Relaxed structures: monolayer TiS3 on ZrC(100)

The learned potential PET-MAD placed the sheet on the contact. DFT then relaxed the sheet and the contact's outer planes.

The sheet on a slab of the contact (C12S12Ti4Zr12), relaxed in r2SCAN+rVV10:
40
Lattice="3.4011 0 0 0 10.012 0 0 0 29.6316" pbc="T T F"
C 0 0 7.028
C 0 3.337 7.028
C 0 6.675 7.028
Zr 1.7 1.669 7.082
Zr 1.7 5.006 7.082
Zr 1.7 8.343 7.082
C 1.7 1.669 9.313
C 1.7 5.006 9.313
C 1.7 8.343 9.313
Zr 0 0 9.356
Zr 0 3.337 9.356
Zr 0 6.675 9.356
C 0 0 11.68
Zr 1.7 1.669 11.674
C 0 3.337 11.68
Zr 1.7 5.006 11.674
C 0 6.675 11.68
Zr 1.7 8.343 11.674
C 1.7 1.666 13.94
C 1.7 4.992 13.945
Zr 0 0.002 13.984
Zr 3.401 3.338 13.964
Zr 0 6.666 13.975
C 1.7 8.339 13.956
S 3.398 3.131 16.849
S 0.002 6.183 16.829
S 0 1.078 16.884
S 3.398 8.224 17.052
Ti 1.699 2.106 18.408
Ti 1.7 7.135 18.455
S 1.7 4.619 19.276
S 1.7 9.633 19.34
S 3.4 2.115 20.164
S 3.4 7.113 20.206
Ti 3.401 4.61 21.058
Ti 3.401 9.628 21.108
S 1.7 0.631 22.612
S 1.701 3.585 22.551
S 1.7 5.62 22.565
S 1.701 8.606 22.605

The sheet on a slab of the contact (C15S12Ti4Zr15), relaxed in r2SCAN+rVV10:
46
Lattice="3.4011 0 0 0 10.012 0 0 0 31.9853" pbc="T T F"
C 1.7 1.669 7.043
C 1.7 5.006 7.043
C 1.7 8.343 7.043
Zr 0 0 7.098
Zr 0 3.337 7.098
Zr 0 6.675 7.098
C 0 0 9.327
C 0 3.337 9.327
C 0 6.675 9.327
Zr 1.7 1.669 9.369
Zr 1.7 5.006 9.369
Zr 1.7 8.343 9.369
Zr 0 0 11.698
C 1.7 1.669 11.679
Zr 0 3.337 11.698
C 1.7 5.006 11.679
Zr 0 6.675 11.698
C 1.7 8.343 11.679
C 0 0 14.038
Zr 1.7 1.669 14.026
C 0 3.337 14.038
Zr 1.7 5.006 14.026
C 0 6.675 14.038
Zr 1.7 8.343 14.026
Zr 0 0.001 16.336
C 1.7 1.666 16.289
Zr 0 3.339 16.316
C 1.7 4.993 16.295
Zr 0 6.667 16.326
C 1.7 8.34 16.305
S 3.401 1.083 19.232
S 3.398 3.137 19.2
S 0.001 6.183 19.18
S 3.398 8.225 19.39
Ti 1.699 2.11 20.753
Ti 1.7 7.14 20.799
S 1.7 4.623 21.624
S 1.699 9.638 21.683
S 3.4 2.12 22.511
S 3.4 7.119 22.55
Ti 3.4 4.616 23.405
Ti 3.4 9.633 23.452
S 1.7 3.591 24.899
S 1.7 5.626 24.911
S 1.701 8.612 24.949
S 1.7 0.636 24.955
